Relaxed structures: Y2CuGeBi

In Y2CuGeBi, one Y atom in 12 was replaced by La or Ta. All runs used one cell of 30 atoms, in which the atoms and the lattice relaxed.

Y2CuGeBi (P63/mmc), relaxed in HSE06:
{"group": "P6_3/mmc", "cell": {"a": 4.29, "c": 14.97}, "sites": [["Bi", "2a", 0, 0, 0], ["Cu", "2b", 0, 0, 0.25], ["Ge", "2d", "1/3", "2/3", 0.75], ["Y", "4f", "1/3", "2/3", 0.1255]]}

La substituting for Y in Y2CuGeBi (P63/mmc), 1 in 12, relaxed in r2SCAN:
{"group": "P31m", "cell": {"a": 7.417, "c": 15.196}, "sites": [["Bi", "3c", 0, 0.6579, 0.496], ["Bi", "3c", 0, 0.6672, 0.0004], ["Cu", "3c", 0, 0.6661, 0.2481], ["Cu", "3c", 0, 0.6662, 0.7572], ["Ge", "1a", 0, 0, 0.2481], ["Ge", "2b", "1/3", "2/3", 0.2478], ["Ge", "3c", 0, 0.3364, 0.7518], ["La", "1a", 0, 0, 0.6238], ["Y", "1a", 0, 0, 0.8761], ["Y", "2b", "1/3", "2/3", 0.6271], ["Y", "2b", "1/3", "2/3", 0.8759], ["Y", "3c", 0, 0.3292, 0.3713], ["Y", "3c", 0, 0.334, 0.1254]]}

La substituting for Y in Y2CuGeBi (P63/mmc), 1 in 12, relaxed in PBEsol:
{"group": "P31m", "cell": {"a": 7.352, "c": 14.933}, "sites": [["Bi", "3c", 0, 0.6577, 0.4959], ["Bi", "3c", 0, 0.667, 0.0004], ["Cu", "3c", 0, 0.6661, 0.2478], ["Cu", "3c", 0, 0.6664, 0.758], ["Ge", "1a", 0, 0, 0.2475], ["Ge", "2b", "1/3", "2/3", 0.2479], ["Ge", "3c", 0, 0.3361, 0.7517], ["La", "1a", 0, 0, 0.6241], ["Y", "1a", 0, 0, 0.8758], ["Y", "2b", "1/3", "2/3", 0.6276], ["Y", "2b", "1/3", "2/3", 0.8757], ["Y", "3c", 0, 0.3286, 0.3708], ["Y", "3c", 0, 0.3339, 0.1255]]}

La substituting for Y in Y2CuGeBi (P63/mmc), 1 in 12, relaxed in r2SCAN+SOC:
{"group": "P31m", "cell": {"a": 7.406, "c": 15.198}, "sites": [["Bi", "3c", 0, 0.3329, 0.9996], ["Bi", "3c", 0, 0.3423, 0.504], ["Cu", "3c", 0, 0.3338, 0.2429], ["Cu", "3c", 0, 0.3339, 0.7519], ["Ge", "1a", 0, 0, 0.752], ["Ge", "2b", "1/3", "2/3", 0.7521], ["Ge", "3c", 0, 0.6637, 0.2481], ["La", "1a", 0, 0, 0.3763], ["Y", "1a", 0, 0, 0.1241], ["Y", "2b", "1/3", "2/3", 0.1242], ["Y", "2b", "1/3", "2/3", 0.3726], ["Y", "3c", 0, 0.666, 0.8745], ["Y", "3c", 0, 0.6708, 0.6288]]}

La substituting for Y in Y2CuGeBi (P63/mmc), 1 in 12, relaxed in HSE06:
{"group": "P31m", "cell": {"a": 7.456, "c": 15.066}, "sites": [["Bi", "3c", 0, 0.6577, 0.496], ["Bi", "3c", 0, 0.6671, 0.0003], ["Cu", "3c", 0, 0.666, 0.2485], ["Cu", "3c", 0, 0.6662, 0.7569], ["Ge", "1a", 0, 0, 0.248], ["Ge", "2b", "1/3", "2/3", 0.2477], ["Ge", "3c", 0, 0.3362, 0.7518], ["La", "1a", 0, 0, 0.6233], ["Y", "1a", 0, 0, 0.8767], ["Y", "2b", "1/3", "2/3", 0.6266], ["Y", "2b", "1/3", "2/3", 0.8763], ["Y", "3c", 0, 0.329, 0.372], ["Y", "3c", 0, 0.334, 0.1249]]}

Ta substituting for Y in Y2CuGeBi (P63/mmc), 1 in 12, relaxed in r2SCAN:
{"group": "P31m", "cell": {"a": 7.352, "c": 14.912}, "sites": [["Bi", "3c", 0, 0.3095, 0.4911], ["Bi", "3c", 0, 0.3348, 0.0013], ["Cu", "3c", 0, 0.3295, 0.269], ["Cu", "3c", 0, 0.332, 0.7457], ["Ge", "1a", 0, 0, 0.7477], ["Ge", "2b", "1/3", "2/3", 0.7466], ["Ge", "3c", 0, 0.6693, 0.2526], ["Ta", "1a", 0, 0, 0.3563], ["Y", "1a", 0, 0, 0.1292], ["Y", "2b", "1/3", "2/3", 0.1285], ["Y", "2b", "1/3", "2/3", 0.3771], ["Y", "3c", 0, 0.6559, 0.6214], ["Y", "3c", 0, 0.669, 0.8731]]}

Ta substituting for Y in Y2CuGeBi (P63/mmc), 1 in 12, relaxed in PBEsol:
{"group": "P31m", "cell": {"a": 7.289, "c": 14.674}, "sites": [["Bi", "3c", 0, 0.6653, 0.9988], ["Bi", "3c", 0, 0.6909, 0.5087], ["Cu", "3c", 0, 0.6681, 0.2538], ["Cu", "3c", 0, 0.6697, 0.7329], ["Ge", "1a", 0, 0, 0.2534], ["Ge", "2b", "1/3", "2/3", 0.2527], ["Ge", "3c", 0, 0.3307, 0.7469], ["Ta", "1a", 0, 0, 0.6416], ["Y", "1a", 0, 0, 0.871], ["Y", "2b", "1/3", "2/3", 0.6232], ["Y", "2b", "1/3", "2/3", 0.8713], ["Y", "3c", 0, 0.3312, 0.1272], ["Y", "3c", 0, 0.3459, 0.3783]]}

Ta substituting for Y in Y2CuGeBi (P63/mmc), 1 in 12, relaxed in r2SCAN+SOC:
{"group": "P31m", "cell": {"a": 7.338, "c": 14.925}, "sites": [["Bi", "3c", 0, 0.6655, 0.9988], ["Bi", "3c", 0, 0.6894, 0.5086], ["Cu", "3c", 0, 0.6679, 0.2544], ["Cu", "3c", 0, 0.6706, 0.732], ["Ge", "1a", 0, 0, 0.2525], ["Ge", "2b", "1/3", "2/3", 0.2532], ["Ge", "3c", 0, 0.3308, 0.7473], ["Ta", "1a", 0, 0, 0.6421], ["Y", "1a", 0, 0, 0.8704], ["Y", "2b", "1/3", "2/3", 0.6234], ["Y", "2b", "1/3", "2/3", 0.8715], ["Y", "3c", 0, 0.3313, 0.127], ["Y", "3c", 0, 0.3434, 0.3782]]}

Ta substituting for Y in Y2CuGeBi (P63/mmc), 1 in 12, relaxed in HSE06:
{"group": "P31m", "cell": {"a": 7.391, "c": 14.761}, "sites": [["Bi", "3c", 0, 0.665, 0.9985], ["Bi", "3c", 0, 0.6918, 0.5092], ["Cu", "3c", 0, 0.666, 0.7328], ["Cu", "3c", 0, 0.6681, 0.254], ["Ge", "1a", 0, 0, 0.2517], ["Ge", "2b", "1/3", "2/3", 0.2534], ["Ge", "3c", 0, 0.3275, 0.7462], ["Ta", "1a", 0, 0, 0.6445], ["Y", "1a", 0, 0, 0.8703], ["Y", "2b", "1/3", "2/3", 0.6221], ["Y", "2b", "1/3", "2/3", 0.8719], ["Y", "3c", 0, 0.3305, 0.1261], ["Y", "3c", 0, 0.3451, 0.3795]]}
